Relaxed crystal structures

Hf2BAs (P63/mmc), relaxed in r2SCAN:
{"group": "P6_3/mmc", "cell": {"a": 3.531, "c": 12.475}, "sites": [["Hf", "4f", "1/3", "2/3", 0.1046], ["As", "2d", "1/3", "2/3", 0.75], ["B", "2a", 0, 0, 0]]}

Zr2BAs (P63/mmc), relaxed in r2SCAN:
{"group": "P6_3/mmc", "cell": {"a": 3.575, "c": 12.693}, "sites": [["Zr", "4f", "1/3", "2/3", 0.1059], ["As", "2d", "1/3", "2/3", 0.75], ["B", "2a", 0, 0, 0]]}

Hf2BeAs2 (P63/mmc), relaxed in r2SCAN:
{"group": "P6_3/mmc", "cell": {"a": 3.727, "c": 13.856}, "sites": [["Hf", "4f", "1/3", "2/3", 0.1228], ["As", "2d", "1/3", "2/3", 0.75], ["As", "2a", 0, 0, 0], ["Be", "2b", 0, 0, 0.25]]}

HfAlAs (P4/nmm), relaxed in PBEsol:
{"group": "P4/nmm", "origin": 2, "cell": {"a": 3.803, "c": 7.531}, "sites": [["Al", "2a", 0.75, 0.25, 0], ["Hf", "2c", 0.25, 0.25, 0.3062], ["As", "2c", 0.25, 0.25, 0.6707]]}

Li2IrAs (F-43m), relaxed in r2SCAN:
{"group": "F-43m", "cell": {"a": 5.92}, "sites": [["As", "4a", 0, 0, 0], ["Ir", "4c", 0.25, 0.25, 0.25], ["Li", "4b", 0.5, 0.5, 0.5], ["Li", "4d", 0.75, 0.75, 0.75]]}

Sr3Pd2Cu4As6 (I-4m2), relaxed in r2SCAN:
{"group": "I-4m2", "cell": {"a": 4.277, "c": 31.484}, "sites": [["Sr", "2a", 0, 0, 0], ["Sr", "4e", 0, 0, 0.3329], ["Cu", "2c", 0, 0.5, 0.25], ["Cu", "2d", 0, 0.5, 0.75], ["Cu", "4f", 0, 0.5, 0.5837], ["Pd", "4f", 0, 0.5, 0.0834], ["As", "4e", 0, 0, 0.1257], ["As", "4e", 0, 0, 0.2091], ["As", "4e", 0, 0, 0.4586]]}

Zr3CuSi3As3 (P4/nmm), relaxed in r2SCAN:
{"group": "P4/nmm", "origin": 2, "cell": {"a": 3.627, "c": 26.373}, "sites": [["Si", "2a", 0.75, 0.25, 0], ["Si", "4f", 0.75, 0.25, 0.3147], ["Cu", "2b", 0.75, 0.25, 0.5], ["Zr", "2c", 0.25, 0.25, 0.0834], ["Zr", "2c", 0.25, 0.25, 0.3972], ["Zr", "2c", 0.25, 0.25, 0.7683], ["As", "2c", 0.25, 0.25, 0.1937], ["As", "2c", 0.25, 0.25, 0.5651], ["As", "2c", 0.25, 0.25, 0.8788]]}

Zr2ZnSi2As2 (P-4m2), relaxed in PBEsol:
{"group": "P-4m2", "cell": {"a": 3.605, "c": 9.623}, "sites": [["Si", "1a", 0, 0, 0], ["Si", "1b", 0.5, 0.5, 0], ["Zn", "1d", 0, 0, 0.5], ["Zr", "2g", 0, 0.5, 0.2224], ["As", "2g", 0, 0.5, 0.6738]]}

Zr2BeSi2As2 (P-4m2), relaxed in PBEsol:
{"group": "P-4m2", "cell": {"a": 3.591, "c": 8.997}, "sites": [["Si", "1a", 0, 0, 0], ["Si", "1b", 0.5, 0.5, 0], ["Be", "1d", 0, 0, 0.5], ["Zr", "2g", 0, 0.5, 0.238], ["As", "2g", 0, 0.5, 0.6479]]}

Hf3CuSi3As3 (P4/nmm), relaxed in r2SCAN:
{"group": "P4/nmm", "origin": 2, "cell": {"a": 3.597, "c": 26.168}, "sites": [["Si", "2a", 0.75, 0.25, 0], ["Si", "4f", 0.75, 0.25, 0.3138], ["Cu", "2b", 0.75, 0.25, 0.5], ["Hf", "2c", 0.25, 0.25, 0.0828], ["Hf", "2c", 0.25, 0.25, 0.3956], ["Hf", "2c", 0.25, 0.25, 0.7685], ["As", "2c", 0.25, 0.25, 0.1934], ["As", "2c", 0.25, 0.25, 0.5667], ["As", "2c", 0.25, 0.25, 0.879]]}

Hf2ZnSi2As2 (P-4m2), relaxed in PBEsol:
{"group": "P-4m2", "cell": {"a": 3.574, "c": 9.653}, "sites": [["Si", "1a", 0, 0, 0], ["Si", "1b", 0.5, 0.5, 0], ["Zn", "1d", 0, 0, 0.5], ["Hf", "2g", 0, 0.5, 0.219], ["As", "2g", 0, 0.5, 0.6756]]}

Y2ZnAs4 (P-4m2), relaxed in PBEsol:
{"group": "P-4m2", "cell": {"a": 3.841, "c": 9.834}, "sites": [["As", "1a", 0, 0, 0], ["As", "1b", 0.5, 0.5, 0], ["Zn", "1d", 0, 0, 0.5], ["Y", "2g", 0, 0.5, 0.2372], ["As", "2g", 0, 0.5, 0.6584]]}

ZrNbCuSi2As2 (P4/nmm), relaxed in r2SCAN:
{"group": "P4/nmm", "origin": 2, "cell": {"a": 3.582, "c": 17.725}, "sites": [["Si", "4f", 0.75, 0.25, 0.2214], ["Cu", "2b", 0.75, 0.25, 0.5], ["Zr", "2c", 0.25, 0.25, 0.3429], ["Nb", "2c", 0.25, 0.25, 0.8922], ["As", "2c", 0.25, 0.25, 0.5978], ["As", "2c", 0.25, 0.25, 0.0484]]}

Zr4CoCu3Si4As4 (P-42m), relaxed in r2SCAN:
{"group": "P-42m", "cell": {"a": 5.164, "c": 9.639}, "sites": [["Si", "1a", 0, 0, 0], ["Si", "1d", 0.5, 0.5, 0], ["Si", "2e", 0.5, 0, 0], ["Co", "1c", 0, 0, 0.5], ["Cu", "1b", 0.5, 0.5, 0.5], ["Cu", "2f", 0.5, 0, 0.5], ["Zr", "4n", 0.2505, 0.2505, 0.2233], ["As", "4n", 0.2469, 0.2469, 0.6739]]}

Hf2ZnGe2As2 (P-4m2), relaxed in r2SCAN:
{"group": "P-4m2", "cell": {"a": 3.659, "c": 9.755}, "sites": [["Ge", "1a", 0, 0, 0], ["Ge", "1b", 0.5, 0.5, 0], ["Zn", "1d", 0, 0, 0.5], ["Hf", "2g", 0, 0.5, 0.2214], ["As", "2g", 0, 0.5, 0.6724]]}
